Relaxed structures from a DFT study of the reaction H2(g) + CH3* → H* + CH4(g) (exchange with a surface group; the molecule's H atom bonds to the surface group's C atom, and the rest of the molecule stays on the surface) at a surface Ga atom on otherwise H-covered GaN(0001)

They can include metastable forms and reference structures, such as a clean host or a free molecule. Learned potentials proposed many of the starting structures, and made any amorphous part.

A slab (B3CF9Ga48H22N48), relaxed in r2SCAN+rVV10 with the first 45 atoms held:
131
Lattice="11.0051 0 0 -5.5026 9.5307 0 0 0 27.5" pbc="T T F"
F 3.091 1.156 6
F 8.459 2.099 6
F -0.544 3.099 6
F -2.412 4.332 6
F 2.956 5.276 6
F 4.958 6.276 6
F 3.091 7.509 6
F -2.546 8.453 6
F -0.544 9.453 6
B 3.668 0 6.457
B -1.834 3.177 6.457
B 3.668 6.354 6.457
H 9.171 0 6.987
H 0.917 1.588 6.987
H 6.42 1.588 6.987
H 3.668 3.177 6.987
H 0.917 4.765 6.987
H 6.42 4.765 6.987
H -1.834 6.354 6.987
H -4.585 7.942 6.987
H 0.917 7.942 6.987
N 3.668 0 7.997
N 9.171 0 7.997
N 0.917 1.588 7.997
N 6.42 1.588 7.997
N -1.834 3.177 7.997
N 3.668 3.177 7.997
N 0.917 4.765 7.997
N 6.42 4.765 7.997
N -1.834 6.354 7.997
N 3.668 6.354 7.997
N -4.585 7.942 7.997
N 0.917 7.942 7.997
Ga 1.834 0 8.635
Ga 7.337 0 8.635
Ga -0.917 1.588 8.635
Ga 4.586 1.588 8.635
Ga 1.834 3.177 8.635
Ga 7.337 3.177 8.635
Ga -0.917 4.765 8.635
Ga 4.585 4.765 8.635
Ga -3.668 6.354 8.635
Ga 1.834 6.354 8.635
Ga -0.917 7.942 8.635
Ga 4.585 7.942 8.635
N 1.83 0 10.579
N 7.336 0 10.566
N -0.914 1.585 10.58
N 4.587 1.593 10.579
N 1.835 3.177 10.566
N 7.332 3.176 10.58
N -0.915 4.769 10.58
N 4.587 4.761 10.58
N -3.668 6.354 10.565
N 1.83 6.353 10.58
N -0.915 7.939 10.578
N 4.587 7.946 10.579
Ga 3.669 0.001 11.224
Ga 9.17 0 11.224
Ga 0.919 1.59 11.227
Ga 6.418 1.587 11.228
Ga -1.835 3.177 11.223
Ga 3.667 3.176 11.229
Ga 0.918 4.763 11.226
Ga 6.42 4.766 11.224
Ga -1.835 6.355 11.225
Ga 3.668 6.354 11.224
Ga -4.584 7.942 11.225
Ga 0.917 7.943 11.226
N 3.67 0.002 13.184
N 9.164 -0.001 13.159
N 0.922 1.594 13.163
N 6.419 1.582 13.164
N -1.835 3.177 13.187
N 3.662 3.175 13.165
N 0.921 4.759 13.163
N 6.423 4.771 13.16
N -1.84 6.356 13.16
N 3.668 6.354 13.189
N -4.581 7.938 13.161
N 0.919 7.947 13.161
Ga 1.814 0 13.807
Ga -0.903 1.564 13.8
Ga 4.594 1.609 13.819
Ga 7.308 3.176 13.801
Ga 4.6 4.74 13.805
Ga -0.904 4.791 13.801
Ga -3.668 6.355 13.849
Ga 1.806 6.354 13.804
Ga -0.907 7.925 13.808
Ga 4.601 7.966 13.802
Ga 1.834 9.529 13.849
Ga 1.835 3.176 13.86
N 1.814 0 15.759
N 4.594 1.61 15.777
N 10.096 1.566 15.759
N 1.832 3.175 15.772
N 7.311 3.176 15.762
N 4.602 4.747 15.761
N -0.909 4.787 15.76
N -3.667 6.355 15.758
N 1.811 6.352 15.766
N -0.906 7.924 15.76
N 4.599 7.964 15.764
N 1.835 9.526 15.758
Ga -1.835 3.177 16.034
Ga 3.67 6.353 16.037
Ga 3.669 0 16.098
Ga 9.144 -0.001 16.516
Ga 0.924 1.604 16.508
Ga 6.434 1.563 16.507
Ga 3.645 3.184 16.548
Ga 0.924 4.742 16.518
Ga 6.434 4.789 16.512
Ga -1.857 6.357 16.511
Ga -4.571 7.924 16.508
Ga 0.926 7.962 16.512
H 0.886 1.549 18.057
H 6.44 1.561 18.059
H 0.883 4.777 18.065
H 6.437 4.768 18.061
H -1.831 6.368 18.06
H 0.904 7.947 18.062
H -4.562 7.958 18.059
H 3.672 9.53 18.064
H 3.976 0.152 18.384
H -2.186 9.313 18.378
C 3.669 3.279 18.508
H 3.529 4.314 18.83
H 2.86 2.692 18.942
H 4.621 2.934 18.911

A slab (B3F9Ga48H18N48), relaxed in r2SCAN+rVV10 with the first 45 atoms held:
126
Lattice="11.0051 0 0 -5.5026 9.5307 0 0 0 27.5" pbc="T T F"
F 3.091 1.156 6
F 8.459 2.099 6
F -0.544 3.099 6
F -2.412 4.332 6
F 2.956 5.276 6
F 4.958 6.276 6
F 3.091 7.509 6
F -2.546 8.453 6
F -0.544 9.453 6
B 3.668 0 6.457
B -1.834 3.177 6.457
B 3.668 6.354 6.457
H 9.171 0 6.987
H 0.917 1.588 6.987
H 6.42 1.588 6.987
H 3.668 3.177 6.987
H 0.917 4.765 6.987
H 6.42 4.765 6.987
H -1.834 6.354 6.987
H -4.585 7.942 6.987
H 0.917 7.942 6.987
N 3.668 0 7.997
N 9.171 0 7.997
N 0.917 1.588 7.997
N 6.42 1.588 7.997
N -1.834 3.177 7.997
N 3.668 3.177 7.997
N 0.917 4.765 7.997
N 6.42 4.765 7.997
N -1.834 6.354 7.997
N 3.668 6.354 7.997
N -4.585 7.942 7.997
N 0.917 7.942 7.997
Ga 1.834 0 8.635
Ga 7.337 0 8.635
Ga -0.917 1.588 8.635
Ga 4.586 1.588 8.635
Ga 1.834 3.177 8.635
Ga 7.337 3.177 8.635
Ga -0.917 4.765 8.635
Ga 4.585 4.765 8.635
Ga -3.668 6.354 8.635
Ga 1.834 6.354 8.635
Ga -0.917 7.942 8.635
Ga 4.585 7.942 8.635
N -0.915 1.585 10.579
N 4.587 1.593 10.58
N 1.836 3.175 10.572
N 7.334 3.176 10.58
N -0.918 4.771 10.579
N 4.587 4.76 10.587
N -3.666 6.356 10.566
N 1.828 6.357 10.58
N -0.914 7.937 10.573
N 4.59 7.947 10.58
N -3.674 9.528 10.573
N 1.833 9.53 10.565
Ga 9.167 0 11.225
Ga 0.918 1.579 11.225
Ga 6.421 1.586 11.225
Ga -1.832 3.177 11.225
Ga 3.669 3.171 11.234
Ga 0.914 4.767 11.216
Ga 6.428 4.769 11.22
Ga -1.833 6.36 11.235
Ga 3.666 6.36 11.216
Ga -4.581 7.944 11.234
Ga 0.91 7.947 11.234
Ga -1.837 9.524 11.217
N 9.163 0 13.159
N 0.92 1.577 13.161
N 6.426 1.579 13.16
N -1.833 3.178 13.19
N 3.665 3.167 13.195
N 0.913 4.766 13.154
N 6.432 4.774 13.159
N -1.838 6.364 13.168
N 3.665 6.364 13.185
N -4.573 7.943 13.166
N 0.908 7.953 13.166
N -1.838 9.52 13.156
Ga 4.603 1.541 13.802
Ga 10.101 1.56 13.805
Ga 1.795 3.172 13.802
Ga 7.31 3.172 13.805
Ga -0.912 4.799 13.806
Ga 4.612 4.77 13.755
Ga 1.795 6.364 13.799
Ga 4.611 7.977 13.802
Ga -3.66 6.364 13.86
Ga -0.923 7.946 13.861
Ga -3.657 9.526 13.857
Ga 1.835 9.525 13.858
N 7.334 0.003 15.768
N 4.607 1.567 15.757
N 10.1 1.565 15.762
N 1.811 3.174 15.756
N 7.319 3.184 15.762
N -0.895 4.783 15.765
N 4.602 4.767 15.77
N -3.668 6.352 15.77
N 1.805 6.351 15.754
N -0.919 7.943 15.774
N 4.597 7.967 15.758
N -3.671 9.529 15.769
Ga 3.66 3.148 16.035
Ga -1.826 3.177 16.04
Ga 3.651 6.383 16.035
Ga 9.14 0 16.522
Ga 0.928 1.556 16.522
Ga 6.436 1.571 16.521
Ga 0.923 4.764 16.523
Ga 6.465 4.792 16.529
Ga -1.841 6.378 16.52
Ga -4.561 7.941 16.519
Ga 0.895 7.969 16.519
Ga -1.85 9.507 16.52
H 9.185 0.002 18.068
H 3.675 0.052 18.066
H 0.909 1.638 18.067
H 6.42 1.632 18.067
H 6.371 4.736 18.073
H 0.97 4.751 18.069
H -1.831 6.301 18.066
H 0.96 7.911 18.064
H 6.38 7.925 18.065
